Relaxed surfaces of Si7P6S2 (P2/m)

Miller indices refer to the conventional cell with roughly a = 13.4 Å, b = 3.5 Å, c = 17.5 Å, beta = 113.1°. A slab's termination, or an adsorbate's site, needn't be the most stable one. Unless it was free, the lattice is the bulk crystal's, which may come from another functional.

A (100) slab (24 P, 8 S and 28 Si atoms), relaxed in r2SCAN with the first 38 atoms held:
60
Lattice="3.5069 0 0 0 17.4419 0 0 0 37.0138" pbc="T T F"
P 1.753 7.914 11.534
Si 0 0.94 11.594
Si 0 14.449 11.895
Si 0 6.691 12.287
Si 0 10.751 12.337
Si 0 2.993 12.73
Si 0 16.502 13.03
P 1.753 9.528 13.09
Si 0 12.785 13.532
P 1.753 3.036 14.139
P 1.753 16.776 14.431
P 0 6.513 14.542
Si 1.753 5.161 14.971
P 1.753 12.775 14.962
Si 1.753 14.908 15.692
S 0 15.103 16.985
S 0 1.753 17.133
P 1.753 5.118 17.235
Si 0 3.806 17.764
Si 0 1.45 19.25
P 1.753 0.138 19.779
S 0 3.502 19.88
S 0 7.595 20.029
Si 1.753 7.79 21.322
Si 1.753 0.094 22.043
P 1.753 9.922 22.052
P 0 16.184 22.472
P 1.753 5.922 22.583
P 1.753 2.219 22.874
Si 0 9.913 23.482
P 1.753 13.17 23.923
Si 0 6.196 23.984
Si 0 2.263 24.284
Si 0 11.947 24.677
Si 0 16.006 24.727
Si 0 8.248 25.119
Si 0 4.315 25.42
P 1.753 14.783 25.48
S 0 15.729 6.644
Si 0 13.876 7.213
P 1.753 12.477 7.406
S 0 2.349 7.639
Si 1.753 2.53 8.928
P 1.753 4.662 9.667
Si 1.753 12.273 9.671
P 0 10.916 10.075
P 1.753 0.661 10.193
P 1.753 14.403 10.484
Si 0 4.656 11.093
Si 0 0.599 25.921
P 1.753 8.295 26.529
P 1.753 4.594 26.821
P 0 11.781 26.938
P 1.753 0.593 27.347
Si 1.753 10.424 27.343
Si 1.753 2.725 28.086
S 0 2.907 29.375
P 1.753 10.221 29.608
Si 0 8.822 29.801
S 0 6.968 30.37
